Relaxed structures: Fm-3m ScN(100) on I4/mmm Ba2HfS4(001)

5 cells of ScN(100) on 2 of Ba2HfS4(001), with [031] along [1-10]; the film is strained by −2.2% and −2.2% in the plane and +1.3% along its normal. The learned potential PET-MAD placed the film on the substrate, for up to three pairs of terminations. DFT then relaxed up to 6 Å on each side of the interface, with the rest of the substrate held and the rest of the film rigid, and the same atoms of each slab alone.

The interface (12 Ba, 6 Hf, 50 N, 24 S and 50 Sc atoms), relaxed in r2SCAN+rVV10:
142
Lattice="4.9221 4.9221 0 -4.9221 4.9221 0 0 0 57.6" pbc="T T F"
S -0.003 4.919 6.844
S 4.919 4.919 6.844
Ba -2.458 2.459 7.262
Ba -2.458 7.381 7.262
S 0.004 2.459 9.403
Hf -4.921 4.92 9.362
S -2.46 4.919 9.403
Hf 0.001 4.92 9.362
S 2.462 4.919 9.403
S 0.004 7.381 9.403
Ba -2.461 2.461 11.637
Ba 2.461 2.461 11.637
S 0 0 11.956
S 0 4.922 11.956
S -2.461 2.461 14.711
S 2.461 2.461 14.711
Ba 0 0 15.03
Ba 0 4.922 15.03
Hf -2.461 2.461 17.268
S 0 2.461 17.268
Hf 2.461 2.461 17.268
S -2.461 4.922 17.268
S 2.461 4.922 17.268
S 0 7.383 17.268
Ba 0 0 19.506
Ba 0 4.922 19.506
S -2.461 2.461 19.824
S 2.461 2.461 19.824
S 0 0 22.58
S 0 4.922 22.58
Ba -2.461 2.461 22.898
Ba 2.461 2.461 22.898
S 2.461 4.922 25.014
Hf 0.001 4.929 25.147
S 0 7.383 25.128
Hf 0 9.836 25.147
S 0 2.461 25.158
S -2.461 4.921 25.256
Ba 2.429 2.626 27.347
Ba 2.493 7.216 27.347
S 4.716 4.883 27.679
S 0.207 4.961 27.679
N 1.999 3.391 30.42
Sc 3.983 4.414 30.404
Sc 0.958 5.382 30.403
N 2.94 6.405 30.43
N 0.009 7.36 30.542
Sc 0.009 2.436 30.56
Sc -2.95 3.445 30.648
N -1.004 4.384 30.629
N -3.9 5.409 30.63
Sc -1.953 6.349 30.642
N 0.01 2.436 32.755
N -2.95 3.41 32.787
Sc 1.988 3.443 32.752
Sc -0.954 4.401 32.789
N 3.935 4.412 32.751
Sc -3.95 5.395 32.789
N 1.005 5.382 32.751
N -1.954 6.386 32.785
Sc 2.952 6.351 32.752
Sc 0.009 7.358 32.764
Sc 0.009 2.436 35.041
Sc -2.943 3.418 35.041
N 1.977 3.421 35.03
N -0.974 4.404 35.049
Sc 3.945 4.404 35.038
N -3.93 5.391 35.049
Sc 0.995 5.391 35.038
Sc -1.96 6.377 35.041
N 2.963 6.373 35.031
N 0.009 7.358 35.042
N 0.009 2.436 37.307
N -2.944 3.421 37.307
Sc 1.978 3.421 37.307
Sc -0.975 4.405 37.307
N 3.947 4.405 37.307
Sc -3.929 5.389 37.307
N 0.994 5.389 37.307
N -1.96 6.374 37.307
Sc 2.962 6.374 37.307
Sc 0.009 7.358 37.307
Sc 0.009 2.436 39.587
Sc -2.944 3.421 39.587
N 1.978 3.421 39.587
N -0.975 4.405 39.587
Sc 3.947 4.405 39.587
N -3.929 5.389 39.587
Sc 0.994 5.389 39.587
Sc -1.96 6.374 39.587
N 2.962 6.374 39.587
N 0.009 7.358 39.587
N 0.009 2.436 41.867
N -2.944 3.421 41.867
Sc 1.978 3.421 41.867
Sc -0.975 4.405 41.867
N 3.947 4.405 41.867
Sc -3.929 5.389 41.867
N 0.994 5.389 41.867
N -1.96 6.374 41.867
Sc 2.962 6.374 41.867
Sc 0.009 7.358 41.867
Sc 0.009 2.436 44.148
Sc -2.944 3.421 44.148
N 1.978 3.421 44.148
N -0.975 4.405 44.148
Sc 3.947 4.405 44.148
N -3.929 5.389 44.148
Sc 0.994 5.389 44.148
Sc -1.96 6.374 44.148
N 2.962 6.374 44.148
N 0.009 7.358 44.148
N 0.009 2.436 46.428
N -2.944 3.421 46.428
Sc 1.978 3.421 46.428
Sc -0.975 4.405 46.428
N 3.947 4.405 46.428
Sc -3.929 5.389 46.428
N 0.994 5.389 46.428
N -1.96 6.374 46.428
Sc 2.962 6.374 46.428
Sc 0.009 7.358 46.428
Sc 0.011 2.437 48.664
Sc -2.942 3.422 48.664
N 1.977 3.421 48.679
N -0.977 4.405 48.679
Sc 3.949 4.406 48.664
N -3.93 5.39 48.679
Sc 0.996 5.391 48.664
Sc -1.957 6.375 48.664
N 2.961 6.374 48.679
N 0.008 7.359 48.679
N 0.01 2.437 50.892
N -2.944 3.421 50.892
Sc 1.978 3.42 50.866
Sc -0.975 4.405 50.866
N 3.947 4.405 50.892
Sc -3.929 5.389 50.866
N 0.994 5.39 50.892
N -1.959 6.374 50.892
Sc 2.962 6.374 50.866
Sc 0.009 7.358 50.866

The strained slab of Fm-3m ScN(100) alone (50 N and 50 Sc atoms), relaxed in r2SCAN+rVV10:
100
Lattice="4.9221 4.9221 0 -4.9221 4.9221 0 0 0 33.6" pbc="T T F"
Sc 0.01 2.434 6.612
Sc -2.943 3.418 6.612
N 1.979 3.419 6.608
N -0.975 4.403 6.608
Sc 3.948 4.403 6.612
N -3.928 5.388 6.608
Sc 0.994 5.387 6.612
Sc -1.959 6.372 6.612
N 2.963 6.372 6.608
N 0.01 7.356 6.608
N 0.01 2.434 8.821
N -2.943 3.419 8.821
Sc 1.979 3.418 8.828
Sc -0.975 4.403 8.828
N 3.947 4.403 8.821
Sc -3.928 5.387 8.828
N 0.994 5.387 8.821
N -1.959 6.372 8.821
Sc 2.963 6.372 8.828
Sc 0.01 7.356 8.828
Sc 0.01 2.434 11.097
Sc -2.943 3.418 11.097
N 1.979 3.419 11.096
N -0.975 4.403 11.096
Sc 3.948 4.403 11.097
N -3.928 5.387 11.096
Sc 0.994 5.387 11.097
Sc -1.959 6.372 11.097
N 2.963 6.372 11.096
N 0.01 7.356 11.096
N 0.01 2.434 13.36
N -2.943 3.419 13.36
Sc 1.979 3.419 13.36
Sc -0.975 4.403 13.36
N 3.948 4.403 13.36
Sc -3.928 5.387 13.36
N 0.994 5.387 13.36
N -1.959 6.372 13.36
Sc 2.963 6.372 13.36
Sc 0.01 7.356 13.36
Sc 0.01 2.434 15.64
Sc -2.943 3.419 15.64
N 1.979 3.419 15.64
N -0.975 4.403 15.64
Sc 3.948 4.403 15.64
N -3.928 5.387 15.64
Sc 0.994 5.387 15.64
Sc -1.959 6.372 15.64
N 2.963 6.372 15.64
N 0.01 7.356 15.64
N 0.01 2.434 17.92
N -2.943 3.419 17.92
Sc 1.979 3.419 17.92
Sc -0.975 4.403 17.92
N 3.948 4.403 17.92
Sc -3.928 5.387 17.92
N 0.994 5.387 17.92
N -1.959 6.372 17.92
Sc 2.963 6.372 17.92
Sc 0.01 7.356 17.92
Sc 0.01 2.434 20.2
Sc -2.943 3.419 20.2
N 1.979 3.419 20.2
N -0.975 4.403 20.2
Sc 3.948 4.403 20.2
N -3.928 5.387 20.2
Sc 0.994 5.387 20.2
Sc -1.959 6.372 20.2
N 2.963 6.372 20.2
N 0.01 7.356 20.2
N 0.01 2.434 22.48
N -2.943 3.419 22.48
Sc 1.979 3.419 22.48
Sc -0.975 4.403 22.48
N 3.948 4.403 22.48
Sc -3.928 5.387 22.48
N 0.994 5.387 22.48
N -1.959 6.372 22.48
Sc 2.963 6.372 22.48
Sc 0.01 7.356 22.48
Sc 0.012 2.435 24.716
Sc -2.941 3.42 24.716
N 1.978 3.419 24.731
N -0.976 4.403 24.731
Sc 3.95 4.404 24.716
N -3.929 5.388 24.731
Sc 0.997 5.388 24.716
Sc -1.957 6.373 24.716
N 2.962 6.372 24.731
N 0.009 7.356 24.731
N 0.01 2.435 26.944
N -2.943 3.419 26.944
Sc 1.979 3.418 26.919
Sc -0.974 4.403 26.919
N 3.948 4.403 26.944
Sc -3.928 5.387 26.919
N 0.995 5.388 26.944
N -1.958 6.372 26.944
Sc 2.963 6.372 26.919
Sc 0.01 7.356 26.919
